Relaxed structures from a DFT study of an adlayer of atomic H on Mo/Si-terminated tetragonal MoSi2(110)

They can include metastable forms and reference structures, such as a clean host or a free molecule. Learned potentials proposed many of the starting structures, and made any amorphous part.

A slab (H10Mo28Si56), relaxed in rev-vdW-DF2 with the first 42 atoms held:
94
Lattice="12.0174 0 0 -6.0044 10.4182 0 0 0 22.5" pbc="T T F"
Si 10.746 0.245 6
Mo 8.155 0.744 6
Si 5.564 1.243 6
Si 3.021 1.733 6
Mo 0.43 2.232 6
Si 9.857 2.732 6
Si 7.314 3.222 6
Mo 4.723 3.721 6
Si 2.132 4.22 6
Si -0.411 4.71 6
Mo -3.002 5.209 6
Si 6.424 5.708 6
Si 3.881 6.198 6
Mo 1.29 6.697 6
Si -1.301 7.197 6
Si -3.844 7.686 6
Mo 5.583 8.186 6
Si 2.992 8.685 6
Si 0.449 9.175 6
Mo -2.142 9.674 6
Si -4.733 10.173 6
Mo 0 0 8.274
Si 9.426 0.499 8.274
Si 6.884 0.989 8.274
Mo 4.293 1.488 8.274
Si 1.702 1.988 8.274
Si -0.841 2.477 8.274
Mo 8.585 2.977 8.274
Si 5.994 3.476 8.274
Si 3.451 3.966 8.274
Mo 0.86 4.465 8.274
Si -1.731 4.964 8.274
Si 7.744 5.454 8.274
Mo 5.153 5.953 8.274
Si 2.562 6.452 8.274
Si 0.019 6.942 8.274
Mo -2.572 7.441 8.274
Si 6.854 7.941 8.274
Si 4.312 8.431 8.274
Mo 1.721 8.93 8.274
Si -0.871 9.429 8.274
Si -3.413 9.919 8.274
Mo 8.143 0.735 10.515
Mo 0.426 2.233 10.535
Si 9.851 2.725 10.531
Mo 4.722 3.728 10.513
Mo -2.997 5.201 10.512
Si 3.889 6.207 10.541
Mo 1.295 6.7 10.545
Mo 5.591 8.19 10.519
Mo -2.144 9.674 10.519
Si 10.741 0.249 10.575
Si 5.571 1.242 10.568
Si 3.008 1.738 10.556
Si 7.29 3.223 10.573
Si 2.14 4.22 10.586
Si -0.415 4.705 10.582
Si 6.451 5.704 10.571
Si -1.287 7.195 10.554
Si -3.848 7.689 10.551
Si 3 8.681 10.577
Si 0.436 9.173 10.581
Si -4.732 10.175 10.59
Mo 4.246 1.5 12.74
Mo 8.529 2.955 12.749
Mo 5.213 5.986 12.75
Mo -2.518 7.431 12.736
Mo 11.995 0.032 12.766
Si 9.329 0.519 12.832
Si -0.955 2.504 12.76
Mo 0.862 4.455 12.758
Si 2.681 6.414 12.77
Si 6.916 7.91 12.816
Mo 1.753 8.896 12.786
Si -0.923 9.473 12.848
Si 6.861 0.997 12.862
Si 1.695 1.992 12.896
Si 5.93 3.485 12.868
Si 3.543 3.98 12.873
Si -1.816 4.947 12.864
Si 7.811 5.449 12.864
Si 0.007 6.889 12.884
Si 4.39 8.43 12.885
Si -3.362 9.883 12.857
H 1.01 7.798 14.031
H 0.609 1.075 14.109
H 1.032 3.25 14.104
H 0.707 5.628 14.125
H 5.308 9.44 14.133
H 2.16 9.48 14.388
H 4.166 1.527 14.492
H 8.291 3.087 14.484
H 5.429 6.037 14.491
H -2.359 7.438 14.482

A slab (H10Mo28Si56), relaxed in rev-vdW-DF2 with the first 42 atoms held:
94
Lattice="12.0174 0 0 -6.0044 10.4182 0 0 0 22.5" pbc="T T F"
Si 10.746 0.245 6
Mo 8.155 0.744 6
Si 5.564 1.243 6
Si 3.021 1.733 6
Mo 0.43 2.232 6
Si 9.857 2.732 6
Si 7.314 3.222 6
Mo 4.723 3.721 6
Si 2.132 4.22 6
Si -0.411 4.71 6
Mo -3.002 5.209 6
Si 6.424 5.708 6
Si 3.881 6.198 6
Mo 1.29 6.697 6
Si -1.301 7.197 6
Si -3.844 7.686 6
Mo 5.583 8.186 6
Si 2.992 8.685 6
Si 0.449 9.175 6
Mo -2.142 9.674 6
Si -4.733 10.173 6
Mo 0 0 8.274
Si 9.426 0.499 8.274
Si 6.884 0.989 8.274
Mo 4.293 1.488 8.274
Si 1.702 1.988 8.274
Si -0.841 2.477 8.274
Mo 8.585 2.977 8.274
Si 5.994 3.476 8.274
Si 3.451 3.966 8.274
Mo 0.86 4.465 8.274
Si -1.731 4.964 8.274
Si 7.744 5.454 8.274
Mo 5.153 5.953 8.274
Si 2.562 6.452 8.274
Si 0.019 6.942 8.274
Mo -2.572 7.441 8.274
Si 6.854 7.941 8.274
Si 4.312 8.431 8.274
Mo 1.721 8.93 8.274
Si -0.871 9.429 8.274
Si -3.413 9.919 8.274
Mo 8.158 0.746 10.512
Mo 0.434 2.226 10.515
Mo 4.723 3.721 10.528
Si -0.411 4.707 10.549
Mo -3.001 5.213 10.543
Si 6.415 5.709 10.549
Mo 1.286 6.704 10.521
Mo 5.576 8.182 10.508
Mo -2.144 9.669 10.52
Si 10.737 0.244 10.551
Si 5.579 1.237 10.567
Si 3.012 1.733 10.587
Si 9.869 2.72 10.577
Si 7.324 3.227 10.565
Si 2.145 4.221 10.56
Si 3.861 6.205 10.575
Si -1.298 7.188 10.6
Si -3.852 7.695 10.561
Si 2.998 8.688 10.576
Si 0.432 9.186 10.571
Si -4.715 10.166 10.57
Mo 0.884 4.456 12.738
Mo 6.018 10.386 12.738
Si 9.459 0.465 12.81
Mo 4.32 1.492 12.761
Mo 8.601 2.987 12.754
Si 6.005 3.441 12.792
Si -1.654 4.908 12.826
Si 7.683 5.453 12.804
Mo 5.159 5.961 12.764
Mo -2.597 7.409 12.786
Si 6.8 7.974 12.808
Mo 1.704 8.982 12.754
Si 6.931 1.008 12.88
Si 1.666 1.96 12.881
Si -0.746 2.437 12.865
Si 3.445 3.938 12.857
Si 2.48 6.497 12.861
Si 0.073 6.953 12.891
Si 4.312 8.45 12.857
Si -0.923 9.412 12.864
Si -3.374 9.954 12.873
H 4.398 4.873 14.022
H -3.344 6.288 14.029
H 7.967 1.986 14.131
H 9.293 4.047 14.069
H 5.523 6.661 14.333
H -2.164 8.047 14.364
H 4.304 1.685 14.504
H 0.963 4.449 14.49
H 1.743 9.217 14.493
H -5.929 10.342 14.492

A slab (H10Mo28Si56), relaxed in rev-vdW-DF2 with the first 42 atoms held:
94
Lattice="12.0174 0 0 -6.0044 10.4182 0 0 0 22.5" pbc="T T F"
Si 10.746 0.245 6
Mo 8.155 0.744 6
Si 5.564 1.243 6
Si 3.021 1.733 6
Mo 0.43 2.232 6
Si 9.857 2.732 6
Si 7.314 3.222 6
Mo 4.723 3.721 6
Si 2.132 4.22 6
Si -0.411 4.71 6
Mo -3.002 5.209 6
Si 6.424 5.708 6
Si 3.881 6.198 6
Mo 1.29 6.697 6
Si -1.301 7.197 6
Si -3.844 7.686 6
Mo 5.583 8.186 6
Si 2.992 8.685 6
Si 0.449 9.175 6
Mo -2.142 9.674 6
Si -4.733 10.173 6
Mo 0 0 8.274
Si 9.426 0.499 8.274
Si 6.884 0.989 8.274
Mo 4.293 1.488 8.274
Si 1.702 1.988 8.274
Si -0.841 2.477 8.274
Mo 8.585 2.977 8.274
Si 5.994 3.476 8.274
Si 3.451 3.966 8.274
Mo 0.86 4.465 8.274
Si -1.731 4.964 8.274
Si 7.744 5.454 8.274
Mo 5.153 5.953 8.274
Si 2.562 6.452 8.274
Si 0.019 6.942 8.274
Mo -2.572 7.441 8.274
Si 6.854 7.941 8.274
Si 4.312 8.431 8.274
Mo 1.721 8.93 8.274
Si -0.871 9.429 8.274
Si -3.413 9.919 8.274
Mo 8.146 0.74 10.519
Mo 0.425 2.23 10.546
Si 9.848 2.724 10.542
Mo 4.717 3.729 10.512
Mo 9.016 5.202 10.513
Si 3.886 6.204 10.53
Mo 1.294 6.697 10.535
Mo 5.594 8.195 10.515
Mo -2.14 9.674 10.518
Si 10.738 0.25 10.577
Si 5.568 1.241 10.551
Si 3.007 1.736 10.553
Si 7.287 3.226 10.571
Si 2.135 4.224 10.582
Si -0.419 4.71 10.586
Si 6.448 5.707 10.573
Si -1.288 7.192 10.556
Si -3.851 7.688 10.568
Si 2.996 8.681 10.575
Si 0.447 9.173 10.59
Si -4.721 10.175 10.581
Mo 4.237 1.499 12.736
Mo 8.524 2.945 12.75
Mo 5.208 5.974 12.749
Mo -2.526 7.431 12.74
Mo 11.983 0.034 12.785
Si 6.819 1.019 12.815
Si -0.962 2.516 12.771
Mo 0.858 4.474 12.758
Si 2.674 6.425 12.759
Si 4.408 8.41 12.831
Mo 1.742 8.899 12.766
Si -3.363 9.875 12.847
Si 9.348 0.5 12.885
Si 1.712 2.039 12.885
Si 5.927 3.48 12.862
Si 3.536 3.983 12.863
Si -1.823 4.95 12.875
Si 7.807 5.446 12.869
Si 0.025 6.938 12.896
Si 6.875 7.933 12.862
Si -0.924 9.466 12.858
H 0.709 1.13 14.032
H 1.019 3.294 14.12
H 0.695 5.676 14.106
H 1.11 7.856 14.109
H 2.433 9.915 14.129
H 5.566 9.869 14.386
H 4.073 1.487 14.482
H 8.308 2.892 14.492
H 5.456 5.834 14.482
H -2.439 7.397 14.491

A slab (H14Mo28Si56), relaxed in rev-vdW-DF2 with the first 42 atoms held:
98
Lattice="12.0174 0 0 -6.0044 10.4182 0 0 0 22.5" pbc="T T F"
Si 10.746 0.245 6
Mo 8.155 0.744 6
Si 5.564 1.243 6
Si 3.021 1.733 6
Mo 0.43 2.232 6
Si 9.857 2.732 6
Si 7.314 3.222 6
Mo 4.723 3.721 6
Si 2.132 4.22 6
Si -0.411 4.71 6
Mo -3.002 5.209 6
Si 6.424 5.708 6
Si 3.881 6.198 6
Mo 1.29 6.697 6
Si -1.301 7.197 6
Si -3.844 7.686 6
Mo 5.583 8.186 6
Si 2.992 8.685 6
Si 0.449 9.175 6
Mo -2.142 9.674 6
Si -4.733 10.173 6
Mo 0 0 8.274
Si 9.426 0.499 8.274
Si 6.884 0.989 8.274
Mo 4.293 1.488 8.274
Si 1.702 1.988 8.274
Si -0.841 2.477 8.274
Mo 8.585 2.977 8.274
Si 5.994 3.476 8.274
Si 3.451 3.966 8.274
Mo 0.86 4.465 8.274
Si -1.731 4.964 8.274
Si 7.744 5.454 8.274
Mo 5.153 5.953 8.274
Si 2.562 6.452 8.274
Si 0.019 6.942 8.274
Mo -2.572 7.441 8.274
Si 6.854 7.941 8.274
Si 4.312 8.431 8.274
Mo 1.721 8.93 8.274
Si -0.871 9.429 8.274
Si -3.413 9.919 8.274
Si 10.756 0.257 10.545
Mo 8.156 0.755 10.534
Mo 0.442 2.24 10.527
Si 9.86 2.737 10.547
Mo 4.718 3.716 10.549
Si 2.137 4.213 10.55
Mo 9.016 5.203 10.532
Si 6.426 5.702 10.535
Si -3.843 7.674 10.54
Mo 5.58 8.174 10.546
Mo -2.147 9.678 10.524
Si 5.567 1.252 10.561
Si 3.008 1.721 10.552
Si 7.312 3.219 10.572
Si -0.407 4.717 10.57
Si 3.866 6.205 10.558
Mo 1.29 6.694 10.555
Si -1.305 7.197 10.554
Si 2.987 8.697 10.551
Si 0.452 9.183 10.55
Si -4.727 10.157 10.551
Mo 8.61 2.992 12.749
Mo -2.597 7.42 12.736
Mo 1.725 8.976 12.749
Mo -5.971 10.407 12.73
Si 9.5 0.543 12.772
Mo 4.334 1.46 12.787
Si -0.85 2.467 12.771
Si 6.015 3.539 12.836
Si 3.455 3.959 12.809
Mo 0.838 4.466 12.796
Si 7.675 5.44 12.762
Mo 5.068 5.981 12.773
Si -0.041 7 12.784
Si 6.886 7.944 12.789
Si 4.291 8.502 12.806
Si -0.856 9.402 12.763
Si 6.902 1.04 12.897
Si 1.68 1.97 12.854
Si -1.737 4.98 12.904
Si 2.556 6.542 12.894
Si -3.379 9.908 12.869
H 3.957 2.748 14.013
H 1.683 5.524 14.027
H 5.903 7.077 13.98
H 0.644 1.011 14.107
H 7.928 2.006 14.112
H 9.294 3.996 14.111
H -2.322 6.261 14.106
H 1.991 7.831 14.133
H -2.824 8.644 14.086
H 5.358 9.369 14.064
H 1.392 10.184 14.086
H 4.642 0.87 14.4
H 0.357 4.015 14.413
H 4.534 5.569 14.384

A slab (H14Mo28Si56), relaxed in rev-vdW-DF2 with the first 42 atoms held:
98
Lattice="12.0174 0 0 -6.0044 10.4182 0 0 0 22.5" pbc="T T F"
Si 10.746 0.245 6
Mo 8.155 0.744 6
Si 5.564 1.243 6
Si 3.021 1.733 6
Mo 0.43 2.232 6
Si 9.857 2.732 6
Si 7.314 3.222 6
Mo 4.723 3.721 6
Si 2.132 4.22 6
Si -0.411 4.71 6
Mo -3.002 5.209 6
Si 6.424 5.708 6
Si 3.881 6.198 6
Mo 1.29 6.697 6
Si -1.301 7.197 6
Si -3.844 7.686 6
Mo 5.583 8.186 6
Si 2.992 8.685 6
Si 0.449 9.175 6
Mo -2.142 9.674 6
Si -4.733 10.173 6
Mo 0 0 8.274
Si 9.426 0.499 8.274
Si 6.884 0.989 8.274
Mo 4.293 1.488 8.274
Si 1.702 1.988 8.274
Si -0.841 2.477 8.274
Mo 8.585 2.977 8.274
Si 5.994 3.476 8.274
Si 3.451 3.966 8.274
Mo 0.86 4.465 8.274
Si -1.731 4.964 8.274
Si 7.744 5.454 8.274
Mo 5.153 5.953 8.274
Si 2.562 6.452 8.274
Si 0.019 6.942 8.274
Mo -2.572 7.441 8.274
Si 6.854 7.941 8.274
Si 4.312 8.431 8.274
Mo 1.721 8.93 8.274
Si -0.871 9.429 8.274
Si -3.413 9.919 8.274
Mo 8.166 0.742 10.538
Mo 0.441 2.23 10.538
Mo 4.734 3.718 10.538
Mo -2.991 5.207 10.538
Mo 1.301 6.695 10.538
Mo 5.594 8.183 10.538
Mo -2.131 9.672 10.538
Si 10.74 0.246 10.551
Si 5.548 1.246 10.552
Si 3.015 1.734 10.551
Si 9.84 2.734 10.552
Si 7.308 3.222 10.551
Si 2.115 4.223 10.552
Si -0.417 4.711 10.551
Si 6.408 5.711 10.552
Si 3.875 6.199 10.551
Si -1.317 7.199 10.552
Si -3.85 7.687 10.551
Si 2.976 8.687 10.552
Si 0.443 9.175 10.551
Si -4.749 10.176 10.552
Mo 0 -0.001 12.748
Si 6.848 0.995 12.697
Mo 4.293 1.488 12.748
Si -0.877 2.483 12.697
Mo 8.585 2.977 12.748
Si 3.416 3.971 12.696
Mo 0.86 4.465 12.748
Si 7.708 5.46 12.696
Mo 5.153 5.953 12.748
Si -0.016 6.948 12.696
Mo -2.572 7.441 12.748
Si 4.276 8.437 12.697
Mo 1.721 8.929 12.748
Si -3.449 9.925 12.697
Si 9.457 0.493 12.955
Si 1.732 1.981 12.955
Si 6.024 3.469 12.955
Si -1.7 4.958 12.955
Si 2.592 6.446 12.955
Si 6.885 7.934 12.955
Si -0.84 9.422 12.955
H 4.478 0.275 14.093
H 0.628 1.056 14.093
H 8.77 1.765 14.094
H 4.92 2.543 14.094
H 1.046 3.253 14.094
H 9.214 4.032 14.093
H 5.34 4.739 14.093
H 1.49 5.521 14.093
H -2.386 6.228 14.093
H 5.781 7.009 14.093
H 1.907 7.717 14.094
H -1.945 8.496 14.094
H 6.199 9.206 14.094
H 2.348 9.985 14.093

A slab (H14Mo28Si56), relaxed in rev-vdW-DF2 with the first 42 atoms held:
98
Lattice="12.0174 0 0 -6.0044 10.4182 0 0 0 22.5" pbc="T T F"
Si 10.746 0.245 6
Mo 8.155 0.744 6
Si 5.564 1.243 6
Si 3.021 1.733 6
Mo 0.43 2.232 6
Si 9.857 2.732 6
Si 7.314 3.222 6
Mo 4.723 3.721 6
Si 2.132 4.22 6
Si -0.411 4.71 6
Mo -3.002 5.209 6
Si 6.424 5.708 6
Si 3.881 6.198 6
Mo 1.29 6.697 6
Si -1.301 7.197 6
Si -3.844 7.686 6
Mo 5.583 8.186 6
Si 2.992 8.685 6
Si 0.449 9.175 6
Mo -2.142 9.674 6
Si -4.733 10.173 6
Mo 0 0 8.274
Si 9.426 0.499 8.274
Si 6.884 0.989 8.274
Mo 4.293 1.488 8.274
Si 1.702 1.988 8.274
Si -0.841 2.477 8.274
Mo 8.585 2.977 8.274
Si 5.994 3.476 8.274
Si 3.451 3.966 8.274
Mo 0.86 4.465 8.274
Si -1.731 4.964 8.274
Si 7.744 5.454 8.274
Mo 5.153 5.953 8.274
Si 2.562 6.452 8.274
Si 0.019 6.942 8.274
Mo -2.572 7.441 8.274
Si 6.854 7.941 8.274
Si 4.312 8.431 8.274
Mo 1.721 8.93 8.274
Si -0.871 9.429 8.274
Si -3.413 9.919 8.274
Mo 8.158 0.754 10.535
Si 5.577 1.236 10.523
Si 3.014 1.71 10.544
Mo 0.435 2.233 10.544
Mo 4.721 3.717 10.523
Si -0.403 4.733 10.547
Mo 9.009 5.212 10.544
Si 6.415 5.698 10.537
Si 3.86 6.198 10.528
Mo 1.292 6.704 10.533
Si -1.303 7.21 10.545
Mo 5.582 8.176 10.529
Mo -2.135 9.667 10.535
Si -4.733 10.166 10.52
Si 10.742 0.261 10.571
Si 9.848 2.749 10.551
Si 7.303 3.221 10.58
Si 2.137 4.213 10.561
Si -3.867 7.673 10.578
Si 2.993 8.69 10.571
Si 0.465 9.179 10.558
Mo 4.242 1.4 12.744
Mo 0.893 4.488 12.748
Mo -2.592 7.443 12.743
Si -3.495 9.867 12.742
Mo 11.948 0.083 12.789
Si 6.833 1.028 12.753
Si 1.746 1.992 12.834
Si -0.853 2.583 12.768
Mo 8.597 3.003 12.751
Si 3.485 3.877 12.8
Si -1.702 5.011 12.814
Si 7.653 5.469 12.827
Mo 5.11 5.891 12.82
Si -0.013 6.976 12.754
Si 4.383 8.427 12.767
Mo 1.79 8.937 12.757
Si -0.825 9.371 12.85
Si 5.921 3.398 12.874
Si 6.777 7.979 12.931
Si 9.446 0.569 12.971
Si 2.598 6.43 12.958
H 4.546 0.108 14.002
H 0.811 1.101 14.043
H 8.28 4.268 14.045
H -2.392 6.177 14.045
H 0.222 3.465 14.086
H 1.613 5.431 14.125
H 1.94 7.71 14.098
H 2.445 10.002 14.092
H 10.889 0.134 14.226
H 8.871 1.861 14.151
H 3.971 6.156 14.183
H -2.629 8.443 14.203
H 3.911 2 14.353
H 5.919 5.774 14.369

A slab (H14Mo28Si56), relaxed in rev-vdW-DF2 with the first 42 atoms held:
98
Lattice="12.0174 0 0 -6.0044 10.4182 0 0 0 22.5" pbc="T T F"
Si 10.746 0.245 6
Mo 8.155 0.744 6
Si 5.564 1.243 6
Si 3.021 1.733 6
Mo 0.43 2.232 6
Si 9.857 2.732 6
Si 7.314 3.222 6
Mo 4.723 3.721 6
Si 2.132 4.22 6
Si -0.411 4.71 6
Mo -3.002 5.209 6
Si 6.424 5.708 6
Si 3.881 6.198 6
Mo 1.29 6.697 6
Si -1.301 7.197 6
Si -3.844 7.686 6
Mo 5.583 8.186 6
Si 2.992 8.685 6
Si 0.449 9.175 6
Mo -2.142 9.674 6
Si -4.733 10.173 6
Mo 0 0 8.274
Si 9.426 0.499 8.274
Si 6.884 0.989 8.274
Mo 4.293 1.488 8.274
Si 1.702 1.988 8.274
Si -0.841 2.477 8.274
Mo 8.585 2.977 8.274
Si 5.994 3.476 8.274
Si 3.451 3.966 8.274
Mo 0.86 4.465 8.274
Si -1.731 4.964 8.274
Si 7.744 5.454 8.274
Mo 5.153 5.953 8.274
Si 2.562 6.452 8.274
Si 0.019 6.942 8.274
Mo -2.572 7.441 8.274
Si 6.854 7.941 8.274
Si 4.312 8.431 8.274
Mo 1.721 8.93 8.274
Si -0.871 9.429 8.274
Si -3.413 9.919 8.274
Si 10.739 0.258 10.548
Mo 8.16 0.742 10.539
Si 5.564 1.243 10.521
Mo 0.435 2.235 10.529
Si 9.844 2.736 10.542
Mo 4.732 3.719 10.527
Mo -2.994 5.204 10.538
Si 6.424 5.704 10.52
Mo 1.29 6.7 10.534
Si -1.317 7.196 10.549
Si -3.852 7.676 10.548
Mo 5.591 8.178 10.54
Si 2.968 8.691 10.55
Mo -2.13 9.676 10.538
Si -4.752 10.178 10.544
Si 3.014 1.726 10.565
Si 7.295 3.225 10.593
Si 2.13 4.221 10.561
Si -0.406 4.707 10.559
Si 3.876 6.208 10.565
Si 0.441 9.177 10.554
Mo 0.011 0.011 12.741
Si 6.811 1.065 12.703
Si -0.874 2.489 12.698
Mo 8.617 2.974 12.742
Si 3.522 3.952 12.743
Si 7.652 5.403 12.702
Si -0.019 6.934 12.705
Mo -2.587 7.408 12.737
Si 4.275 8.499 12.687
Mo 1.714 8.95 12.744
Si -3.464 9.877 12.682
Mo 4.212 1.438 12.796
Mo 0.923 4.457 12.761
Mo 5.09 6.029 12.795
Si 9.446 0.518 12.943
Si -1.7 4.941 12.926
Si 6.875 7.945 12.935
Si -0.862 9.393 12.946
Si 1.73 1.977 12.973
Si 2.591 6.474 12.967
Si 5.908 3.49 13.07
H 4.666 0.251 14.104
H 0.682 1.051 14.086
H 8.734 1.765 14.095
H 1.097 3.254 14.112
H 9.132 4.054 14.097
H 1.565 5.513 14.1
H -2.442 6.191 14.076
H 5.952 6.972 14.099
H 1.966 7.729 14.086
H -1.993 8.472 14.091
H 6.135 9.235 14.098
H 2.285 10.024 14.091
H 3.143 1.794 14.2
H 3.98 6.085 14.204

A slab (H17Mo28Si56), relaxed in rev-vdW-DF2 with the first 42 atoms held:
101
Lattice="12.0174 0 0 -6.0044 10.4182 0 0 0 22.5" pbc="T T F"
Si 10.746 0.245 6
Mo 8.155 0.744 6
Si 5.564 1.243 6
Si 3.021 1.733 6
Mo 0.43 2.232 6
Si 9.857 2.732 6
Si 7.314 3.222 6
Mo 4.723 3.721 6
Si 2.132 4.22 6
Si -0.411 4.71 6
Mo -3.002 5.209 6
Si 6.424 5.708 6
Si 3.881 6.198 6
Mo 1.29 6.697 6
Si -1.301 7.197 6
Si -3.844 7.686 6
Mo 5.583 8.186 6
Si 2.992 8.685 6
Si 0.449 9.175 6
Mo -2.142 9.674 6
Si -4.733 10.173 6
Mo 0 0 8.274
Si 9.426 0.499 8.274
Si 6.884 0.989 8.274
Mo 4.293 1.488 8.274
Si 1.702 1.988 8.274
Si -0.841 2.477 8.274
Mo 8.585 2.977 8.274
Si 5.994 3.476 8.274
Si 3.451 3.966 8.274
Mo 0.86 4.465 8.274
Si -1.731 4.964 8.274
Si 7.744 5.454 8.274
Mo 5.153 5.953 8.274
Si 2.562 6.452 8.274
Si 0.019 6.942 8.274
Mo -2.572 7.441 8.274
Si 6.854 7.941 8.274
Si 4.312 8.431 8.274
Mo 1.721 8.93 8.274
Si -0.871 9.429 8.274
Si -3.413 9.919 8.274
Si 5.575 1.25 10.522
Si 3.025 1.746 10.548
Si 7.288 3.221 10.523
Mo 4.714 3.716 10.546
Si -0.433 4.718 10.499
Mo -3.008 5.224 10.547
Si 6.421 5.72 10.55
Si 3.877 6.189 10.541
Mo 1.282 6.68 10.539
Si -1.292 7.193 10.507
Si 3.006 8.679 10.524
Si -4.72 10.174 10.508
Si 10.749 0.236 10.574
Mo 8.158 0.743 10.569
Mo 0.421 2.236 10.589
Si 9.842 2.724 10.551
Si 2.121 4.218 10.567
Si -3.839 7.693 10.56
Mo 5.598 8.203 10.565
Si 0.451 9.179 10.56
Mo -2.122 9.664 10.554
Mo 5.154 5.956 12.742
Si -3.391 9.962 12.715
Si 6.828 0.947 12.768
Mo 4.276 1.529 12.77
Si 1.75 2.015 12.819
Si -0.908 2.478 12.82
Mo 8.57 2.965 12.766
Si 5.979 3.555 12.822
Si 3.381 4.015 12.843
Mo 0.833 4.477 12.848
Si -1.81 4.94 12.782
Si 7.706 5.422 12.804
Si 2.581 6.456 12.781
Si 0.065 7 12.766
Mo -2.586 7.467 12.844
Si 4.271 8.384 12.786
Mo 1.725 8.921 12.756
Si 9.479 0.509 12.874
Si 6.908 7.874 12.894
Si -0.852 9.509 12.916
Mo 5.977 10.41 12.86
H 0.859 1.094 14.028
H 7.7 1.877 13.969
H 5.141 2.555 14.007
H -0.02 3.378 14.041
H 0.365 5.783 14.021
H -2.118 6.161 14.025
H 6.415 9.086 14.048
H 2.478 10.062 13.997
H 4.893 7.202 14.053
H -1.734 8.512 14.084
H 5.364 4.915 14.178
H -3.683 7.668 14.21
H 10.976 0.177 14.28
H 1.803 4.319 14.29
H 3.79 1.109 14.393
H 8.999 3.353 14.413
H 1.362 8.401 14.385

A slab (H17Mo28Si56), relaxed in rev-vdW-DF2 with the first 42 atoms held:
101
Lattice="12.0174 0 0 -6.0044 10.4182 0 0 0 22.5" pbc="T T F"
Si 10.746 0.245 6
Mo 8.155 0.744 6
Si 5.564 1.243 6
Si 3.021 1.733 6
Mo 0.43 2.232 6
Si 9.857 2.732 6
Si 7.314 3.222 6
Mo 4.723 3.721 6
Si 2.132 4.22 6
Si -0.411 4.71 6
Mo -3.002 5.209 6
Si 6.424 5.708 6
Si 3.881 6.198 6
Mo 1.29 6.697 6
Si -1.301 7.197 6
Si -3.844 7.686 6
Mo 5.583 8.186 6
Si 2.992 8.685 6
Si 0.449 9.175 6
Mo -2.142 9.674 6
Si -4.733 10.173 6
Mo 0 0 8.274
Si 9.426 0.499 8.274
Si 6.884 0.989 8.274
Mo 4.293 1.488 8.274
Si 1.702 1.988 8.274
Si -0.841 2.477 8.274
Mo 8.585 2.977 8.274
Si 5.994 3.476 8.274
Si 3.451 3.966 8.274
Mo 0.86 4.465 8.274
Si -1.731 4.964 8.274
Si 7.744 5.454 8.274
Mo 5.153 5.953 8.274
Si 2.562 6.452 8.274
Si 0.019 6.942 8.274
Mo -2.572 7.441 8.274
Si 6.854 7.941 8.274
Si 4.312 8.431 8.274
Mo 1.721 8.93 8.274
Si -0.871 9.429 8.274
Si -3.413 9.919 8.274
Si 10.736 0.247 10.495
Mo 8.154 0.74 10.542
Si 3.02 1.732 10.514
Si 9.861 2.73 10.544
Si 7.332 3.214 10.541
Si 2.141 4.228 10.544
Si -0.39 4.71 10.543
Si 6.433 5.702 10.541
Si 3.899 6.197 10.539
Mo 1.295 6.699 10.536
Si -3.84 7.689 10.513
Si 2.995 8.678 10.544
Si 0.47 9.169 10.54
Si 5.573 1.245 10.561
Mo 0.412 2.211 10.568
Mo 4.706 3.699 10.557
Mo -3.009 5.23 10.559
Si -1.289 7.189 10.562
Mo 5.576 8.217 10.564
Mo -2.152 9.677 10.571
Si -4.731 10.174 10.563
Si 9.468 0.482 12.683
Si 1.754 2.027 12.693
Mo 8.579 2.958 12.741
Si 6.047 3.499 12.692
Mo 0.857 4.475 12.743
Si -1.692 4.917 12.694
Mo 5.166 5.958 12.733
Si 2.609 6.449 12.703
Si 6.895 7.89 12.685
Mo 1.706 8.934 12.747
Si -0.814 9.417 12.681
Mo 4.364 1.484 12.864
Si -0.863 2.499 12.936
Si 3.44 4.022 12.934
Si 7.721 5.414 12.939
Mo -2.503 7.421 12.863
Si 4.281 8.407 12.923
Si -3.406 9.917 12.949
Mo -5.906 10.398 12.861
Si 6.892 0.988 12.966
Si 0.032 6.935 12.962
H 3.501 0.47 14.097
H -0.349 1.258 14.073
H 7.936 1.918 14.091
H 3.953 2.764 14.083
H 0.278 3.415 14.099
H 8.456 4.135 14.114
H 4.616 4.908 14.102
H 0.637 5.673 14.098
H -3.358 6.39 14.089
H 5.024 7.158 14.084
H 1.078 7.892 14.102
H -2.923 8.68 14.099
H 5.222 9.37 14.064
H 1.516 10.131 14.103
H 5.527 1.254 14.196
H -1.327 7.198 14.187
H -4.836 10.192 14.239
